Relaxed structures: C2/c Cu6Sn5(110) on Fm-3m Al(100)

1 cell of Cu6Sn5(110) on 8 of Al(100), with [1-10] along [01-3]; the film is strained by +3.3% and −4.2% in the plane and +0.7% along its normal. The learned potential PET-MAD placed the film on the substrate, for up to three pairs of terminations. DFT then relaxed up to 6 Å on each side of the interface, with the rest of the substrate held and the rest of the film rigid, and the same atoms of each slab alone.

The strained slab of C2/c Cu6Sn5(110) alone (24 Cu and 20 Sn atoms), relaxed in r2SCAN+rVV10:
44
Lattice="2.8127 5.6254 0 -8.4381 5.6254 0 0 0 25.6" pbc="T T F"
Sn -4.912 9.849 6.998
Cu 1.017 4.151 7.173
Cu -5.706 5.652 7.512
Sn -1.159 5.074 8.07
Sn -7.528 7.399 8.108
Cu -2.721 8.955 8.329
Cu 1.524 6.142 8.449
Cu -4.885 7.681 8.516
Sn -2.977 2.564 8.915
Cu 1.909 3.935 9.515
Cu -2.463 6.865 9.521
Sn -4.629 5.369 9.827
Cu 0.011 5.851 10.408
Cu -2.167 4.578 10.582
Cu -6.387 7.413 10.691
Sn -4.082 8.821 10.656
Sn -0.176 0.445 10.92
Cu -2.167 2.334 11.645
Sn 0.195 3.525 11.617
Cu -6.213 5.315 12.004
Sn -1.762 6.851 12.129
Sn -3.648 4.279 12.79
Cu 0.787 5.795 12.93
Cu -3.305 8.764 13.209
Sn -5.665 7.597 13.27
Sn -5.302 10.702 14.077
Sn -1.363 2.304 14.282
Cu 0.944 3.684 14.306
Cu -3.313 6.522 14.325
Cu -5.492 5.253 14.489
Sn -0.784 5.729 15.069
Cu -3.006 4.333 15.44
Cu -7.251 7.196 15.523
Sn -2.451 8.526 15.798
Cu -0.575 3.422 16.465
Cu -2.763 2.136 16.562
Cu -7.031 4.987 16.565
Sn -4.636 6.061 16.898
Sn -6.482 9.319 17.057
Sn -0.433 1.064 17.728
Cu -0.062 5.538 17.66
Cu -4.106 8.425 17.739
Sn -2.442 4.315 18.214
Sn -1.683 7.526 18.631

The interface (48 Al, 24 Cu and 20 Sn atoms), relaxed in r2SCAN+rVV10:
92
Lattice="2.8127 5.6254 0 -8.4381 5.6254 0 0 0 36" pbc="T T F"
Al -1.409 1.403 6.513
Al -4.221 4.216 6.513
Al -1.409 4.216 6.513
Al 1.404 4.216 6.513
Al -7.034 7.028 6.513
Al -4.221 7.028 6.513
Al -1.409 7.028 6.513
Al -4.221 9.841 6.513
Al -2.815 2.811 8.543
Al -0.003 2.811 8.543
Al -5.628 5.624 8.543
Al -2.815 5.624 8.543
Al -0.003 5.624 8.543
Al 2.81 5.624 8.543
Al -5.628 8.436 8.543
Al -2.815 8.436 8.543
Al -1.407 1.406 10.556
Al -4.219 4.219 10.556
Al -1.407 4.219 10.556
Al 1.406 4.219 10.556
Al -7.032 7.032 10.556
Al -4.219 7.032 10.556
Al -1.407 7.032 10.556
Al -4.219 9.844 10.556
Al -2.822 2.807 12.545
Al 0.003 5.613 12.538
Al 0.007 2.806 12.556
Al -5.63 5.633 12.565
Al -2.83 5.621 12.557
Al -5.618 8.438 12.572
Al -2.824 8.43 12.578
Al -5.618 11.243 12.561
Al -1.405 1.415 14.509
Al -4.239 4.2 14.548
Al -1.412 4.206 14.496
Al -1.411 6.983 14.515
Al -7.031 7.051 14.548
Al 1.42 4.252 14.557
Al -4.23 7.01 14.571
Al -4.211 9.841 14.573
Al -2.873 2.767 16.485
Al -0.011 2.842 16.559
Al -5.635 5.612 16.597
Al -2.814 5.595 16.584
Al 0.011 5.556 16.557
Al -8.329 5.708 16.597
Al -2.841 8.34 16.556
Al -5.647 8.47 16.587
Cu -1.486 1.454 18.024
Cu -1.522 4.128 18.154
Cu -1.257 6.844 18.245
Sn -4.38 4.062 18.715
Cu -6.695 5.955 18.896
Sn -4.283 7.307 18.903
Sn 2.144 4.503 19.018
Sn 0.103 2.408 19.847
Cu 0.57 6.664 20.312
Cu -3.802 9.495 20.325
Sn -1.738 5.357 20.549
Cu -8.247 5.697 21.203
Sn -3.948 2.86 21.408
Cu 0.761 4.425 21.437
Cu -3.487 7.275 21.514
Sn -5.685 5.887 21.77
Cu 0.75 2.172 22.499
Sn -5.314 8.968 22.498
Cu -3.272 5.092 22.748
Sn 1.134 6.65 22.938
Sn -0.747 4.105 23.609
Cu -7.564 5.622 23.748
Cu -3.218 2.965 24.027
Sn -2.765 7.424 24.088
Sn -5.184 4.895 24.841
Sn -6.915 7.758 25.062
Cu -4.568 9.157 25.146
Cu -0.417 6.354 25.164
Cu -2.58 5.082 25.325
Sn 2.121 5.597 25.893
Cu -0.094 4.175 26.283
Cu -4.403 7.017 26.32
Sn -2.348 2.733 26.613
Cu -6.134 8.923 27.157
Cu 0.147 1.972 27.397
Cu -4.143 4.814 27.377
Sn -1.756 5.92 27.74
Sn -3.552 9.089 27.935
Sn -5.977 6.47 28.537
Cu -5.619 11.026 28.53
Cu -3.965 2.65 28.586
Sn 0.412 4.147 29.09
Sn -1.61 1.735 29.468
Cu -5.598 8.786 29.55

The strained slab of C2/c Cu6Sn5(110) alone (24 Cu and 20 Sn atoms), relaxed in r2SCAN+rVV10:
44
Lattice="2.8127 5.6254 0 -8.4381 5.6254 0 0 0 25.6" pbc="T T F"
Sn -5.083 4.125 7.077
Cu -2.946 5.477 7.343
Sn 2.111 4.502 7.927
Sn -4.668 7.381 7.909
Cu -2.692 3.157 8.154
Cu -6.798 5.924 8.219
Cu -2.021 7.471 8.316
Sn -0.109 2.344 8.727
Cu 0.438 6.646 9.285
Cu -3.755 9.395 9.361
Sn -1.734 5.173 9.608
Cu -8.349 5.673 10.209
Cu 0.715 4.375 10.343
Sn -4.038 3.002 10.462
Cu -3.5 7.221 10.508
Sn -5.718 5.881 10.725
Cu 0.705 2.142 11.469
Sn -5.376 8.956 11.454
Cu -3.292 5.111 11.804
Sn 1.102 6.63 11.914
Sn -0.76 4.072 12.602
Cu -7.577 5.589 12.742
Cu -3.231 2.932 13.021
Sn -2.778 7.391 13.081
Sn -5.197 4.863 13.835
Sn -6.927 7.726 14.056
Cu -4.581 9.124 14.14
Cu -0.43 6.321 14.158
Cu -2.593 5.049 14.318
Sn 2.108 5.564 14.886
Cu -0.107 4.142 15.277
Cu -4.416 6.984 15.314
Sn -2.361 2.701 15.606
Cu -6.147 8.89 16.15
Cu 0.134 1.94 16.391
Cu -4.156 4.781 16.37
Sn -1.769 5.888 16.734
Sn -3.565 9.056 16.929
Sn -5.99 6.437 17.531
Cu -5.632 10.994 17.524
Cu -1.165 8.242 17.58
Sn 0.399 4.114 18.083
Sn -1.623 1.702 18.461
Cu -5.611 8.753 18.543

The interface (48 Al, 24 Cu and 20 Sn atoms), relaxed in r2SCAN+rVV10:
92
Lattice="2.8127 5.6254 0 -8.4381 5.6254 0 0 0 36" pbc="T T F"
Al -1.409 1.403 6.513
Al -4.221 4.216 6.513
Al -1.409 4.216 6.513
Al 1.404 4.216 6.513
Al -7.034 7.028 6.513
Al -4.221 7.028 6.513
Al -1.409 7.028 6.513
Al -4.221 9.841 6.513
Al -2.815 2.811 8.543
Al -0.003 2.811 8.543
Al -5.628 5.624 8.543
Al -2.815 5.624 8.543
Al -0.003 5.624 8.543
Al 2.81 5.624 8.543
Al -5.628 8.436 8.543
Al -2.815 8.436 8.543
Al -1.407 1.406 10.557
Al -4.219 4.219 10.557
Al -1.407 4.219 10.557
Al 1.406 4.219 10.557
Al -7.032 7.032 10.557
Al -4.219 7.032 10.557
Al -1.407 7.032 10.557
Al -4.219 9.844 10.557
Al 0.012 2.804 12.547
Al -2.844 5.627 12.533
Al -0.005 5.609 12.525
Al -2.807 2.808 12.562
Al -8.413 5.622 12.565
Al -5.645 5.623 12.574
Al -5.617 8.433 12.565
Al -2.83 8.45 12.568
Al -1.392 1.347 14.485
Al -1.404 4.23 14.501
Al 1.429 4.176 14.508
Al -4.263 4.252 14.541
Al -1.43 6.982 14.461
Al -4.23 7.082 14.539
Al -7.006 7.017 14.588
Al -4.259 9.891 14.662
Al -2.925 2.698 16.308
Al -0.07 2.727 16.398
Al -2.768 5.637 16.435
Al 0.357 5.529 16.567
Al -5.459 5.769 16.632
Al -2.899 8.452 16.551
Al -5.793 8.644 16.82
Al -8.2 5.825 17.546
Sn -1.695 3.823 18.444
Cu 0.758 2.503 18.684
Sn -1.062 6.857 18.659
Cu -3.635 5.689 18.831
Sn -5.943 4.302 19.026
Sn -5.443 7.42 19.843
Sn 1.206 4.863 19.916
Cu -7.684 6.052 20.118
Cu -3.546 3.389 20.235
Cu -2.913 7.64 20.378
Sn -0.829 2.482 20.991
Cu -0.355 6.776 21.324
Cu -4.596 9.521 21.313
Sn -2.676 5.37 21.696
Cu 2.084 5.765 22.279
Cu -0.165 4.568 22.441
Cu -4.349 7.402 22.556
Sn -2.02 8.736 22.559
Sn -6.562 6.002 22.711
Sn -6.206 9.081 23.523
Cu -0.121 2.293 23.576
Cu -4.189 5.261 23.871
Sn 0.247 6.78 24.011
Sn -1.636 4.23 24.661
Cu -0.046 0.12 24.814
Cu -4.062 3.085 25.14
Sn -3.613 7.543 25.158
Sn -6.078 4.995 25.885
Sn 0.723 2.234 26.139
Cu -1.291 6.48 26.24
Cu -5.45 9.266 26.158
Cu -3.477 5.189 26.354
Sn 1.19 5.723 26.987
Cu -0.954 4.253 27.32
Cu -5.193 7.09 27.308
Sn -3.149 2.857 27.818
Cu 1.383 3.443 28.297
Cu -0.663 2.103 28.436
Cu -5.069 4.919 28.421
Sn -2.602 5.887 28.739
Sn -4.527 9.188 28.847
Cu 2.27 5.479 29.328
Cu -2.268 8.287 29.392
Sn -6.745 6.757 29.557

The strained slab of C2/c Cu6Sn5(110) alone (24 Cu and 20 Sn atoms), relaxed in r2SCAN+rVV10:
44
Lattice="2.8127 5.6254 0 -8.4381 5.6254 0 0 0 25.6" pbc="T T F"
Sn -1.739 3.437 7.099
Sn -0.994 6.717 7.53
Cu 0.674 2.604 8.036
Sn -5.762 4.402 8.062
Cu -3.322 5.508 8.056
Sn 1.176 4.986 8.836
Sn -5.396 7.376 8.758
Cu -3.482 3.298 9.153
Cu -7.662 6.059 9.196
Cu -2.882 7.653 9.248
Sn -0.996 2.538 9.955
Cu -4.542 9.492 10.247
Cu -0.425 6.734 10.278
Sn -2.668 5.348 10.641
Cu 2.07 5.783 11.23
Cu -0.138 4.555 11.422
Cu -4.354 7.378 11.471
Sn -2.035 8.727 11.466
Sn -6.549 5.983 11.663
Sn -6.205 9.075 12.439
Cu -0.124 2.272 12.5
Cu -4.201 5.248 12.812
Sn 0.235 6.767 12.951
Sn -1.648 4.217 13.602
Cu -0.058 0.106 13.755
Cu -4.074 3.072 14.081
Sn -3.626 7.53 14.098
Sn -6.09 4.982 14.825
Sn 0.711 2.22 15.08
Cu -5.463 9.253 15.099
Cu -1.303 6.467 15.181
Cu -3.489 5.176 15.295
Sn 1.178 5.71 15.928
Cu -5.205 7.077 16.249
Cu -0.966 4.24 16.261
Sn -3.161 2.844 16.759
Cu 1.371 3.429 17.238
Cu -0.675 2.09 17.377
Cu -5.081 4.906 17.362
Sn -2.614 5.874 17.68
Sn -4.54 9.175 17.788
Cu 2.257 5.466 18.268
Cu -2.28 8.274 18.332
Sn -6.758 6.744 18.498
